Relaxed crystal structures

TiCl (C2/m), relaxed in r2SCAN+U+rVV10:
{"group": "C2/m", "cell": {"a": 5.493, "b": 3.343, "c": 8.947, "beta": 103.37}, "sites": [["Ti", "4i", 0.118, 0, 0.3667], ["Cl", "4i", 0.3921, 0, 0.1794]]}

RbTiCl4 (Cmcm), relaxed in r2SCAN+U+rVV10:
{"group": "Cmcm", "cell": {"a": 5.115, "b": 13.343, "c": 9.695}, "sites": [["Ti", "4a", 0, 0, 0], ["Rb", "4c", 0, 0.3039, 0.25], ["Cl", "4b", 0, 0.5, 0], ["Cl", "4c", 0, 0.0475, 0.25], ["Cl", "8f", 0, 0.1702, 0.9474]]}

TiBrCl2 (Cmcm), relaxed in r2SCAN+U+rVV10:
{"group": "Cmcm", "cell": {"a": 10.804, "b": 6.466, "c": 5.983}, "sites": [["Ti", "4a", 0, 0, 0], ["Br", "4c", 0, 0.325, 0.25], ["Cl", "8g", 0.1548, 0.8565, 0.25]]}

TiCl3 (P63/mcm), relaxed in HSE06+D3:
{"group": "P6_3/mcm", "cell": {"a": 6.123, "c": 5.798}, "sites": [["Ti", "2b", 0, 0, 0], ["Cl", "6g", 0.3127, 0, 0.25]]}
